Relaxed crystal structures

CaMg2MnH8 (P-3m1), relaxed in r2SCAN:
{"group": "P-3m1", "cell": {"a": 4.523, "c": 6.158}, "sites": [["Ca", "1a", 0, 0, 0], ["Mg", "2d", "1/3", "2/3", 0.3686], ["Mn", "1b", 0, 0, 0.5], ["H", "2d", "1/3", "2/3", 0.0631], ["H", "6i", 0.168, 0.832, 0.6496]]}

MgMn3Te4 (P63/mmc), relaxed in r2SCAN:
{"group": "P6_3/mmc", "cell": {"a": 8.311, "c": 6.69}, "sites": [["Mg", "2a", 0, 0, 0], ["Mn", "6g", 0.5, 0, 0], ["Te", "2d", "1/3", "2/3", 0.75], ["Te", "6h", 0.1688, 0.3376, 0.25]]}

CsMg2Mn2As3 (P4mm), relaxed in r2SCAN:
{"group": "P4mm", "cell": {"a": 4.363, "c": 10.716}, "sites": [["Cs", "1a", 0, 0, 0], ["As", "1b", 0.5, 0.5, 0.2204], ["Mn", "2c", 0.5, 0, 0.3425], ["As", "1a", 0, 0, 0.4853], ["Mg", "2c", 0.5, 0, 0.6467], ["As", "1b", 0.5, 0.5, 0.7757]]}

MgMn2As2 (P-4m2), relaxed in r2SCAN:
{"group": "P-4m2", "cell": {"a": 4.159, "c": 6.272}, "sites": [["Mn", "1a", 0, 0, 0], ["Mn", "1b", 0.5, 0.5, 0], ["Mg", "1d", 0, 0, 0.5], ["As", "2g", 0, 0.5, 0.2347]]}

MgMn4BeAs4 (P-4m2), relaxed in r2SCAN:
{"group": "P-4m2", "cell": {"a": 4.087, "c": 11.838}, "sites": [["Mg", "1a", 0, 0, 0], ["Be", "1c", 0.5, 0.5, 0.5], ["Mn", "2e", 0, 0, 0.2716], ["Mn", "2f", 0.5, 0.5, 0.2633], ["As", "2g", 0, 0.5, 0.1412], ["As", "2g", 0, 0.5, 0.6033]]}

MgMn2As2 (P-4m2), relaxed in r2SCAN:
{"group": "P-4m2", "cell": {"a": 4.166, "c": 25.019}, "sites": [["Mg", "1a", 0, 0, 0], ["Mg", "2e", 0, 0, 0.2503], ["Mg", "1c", 0.5, 0.5, 0.5], ["Mn", "2e", 0, 0, 0.1252], ["Mn", "2f", 0.5, 0.5, 0.1252], ["Mn", "2e", 0, 0, 0.3774], ["Mn", "2f", 0.5, 0.5, 0.373], ["As", "2g", 0, 0.5, 0.1839], ["As", "2g", 0, 0.5, 0.4339], ["As", "2g", 0, 0.5, 0.6836], ["As", "2g", 0, 0.5, 0.9336]]}

MgMn5As4 (P-4m2), relaxed in r2SCAN:
{"group": "P-4m2", "cell": {"a": 4.155, "c": 24.549}, "sites": [["Mg", "1a", 0, 0, 0], ["Mn", "2e", 0, 0, 0.2502], ["Mg", "1c", 0.5, 0.5, 0.5], ["Mn", "2e", 0, 0, 0.1286], ["Mn", "2f", 0.5, 0.5, 0.1266], ["Mn", "2e", 0, 0, 0.3735], ["Mn", "2f", 0.5, 0.5, 0.3712], ["As", "2g", 0, 0.5, 0.1874], ["As", "2g", 0, 0.5, 0.4324], ["As", "2g", 0, 0.5, 0.6874], ["As", "2g", 0, 0.5, 0.9324]]}

MgMn2As2 (P42/nmc), relaxed in r2SCAN:
{"group": "P4_2/nmc", "origin": 1, "cell": {"a": 4.173, "c": 12.479}, "sites": [["Mg", "2a", 0, 0, 0], ["Mn", "4c", 0, 0, 0.2545], ["As", "4d", 0, 0.5, 0.1323]]}

MgMn2As2 (Cm), relaxed in r2SCAN:
{"group": "Cm", "cell": {"a": 7.641, "b": 4.031, "c": 6.531, "beta": 93.53}, "sites": [["Mg", "2a", 0, 0, 0], ["Mn", "2a", 0.274, 0, 0.3812], ["Mn", "2a", 0.6691, 0, 0.7154], ["As", "2a", 0.6895, 0, 0.1182], ["As", "2a", 0.98, 0, 0.5842]]}
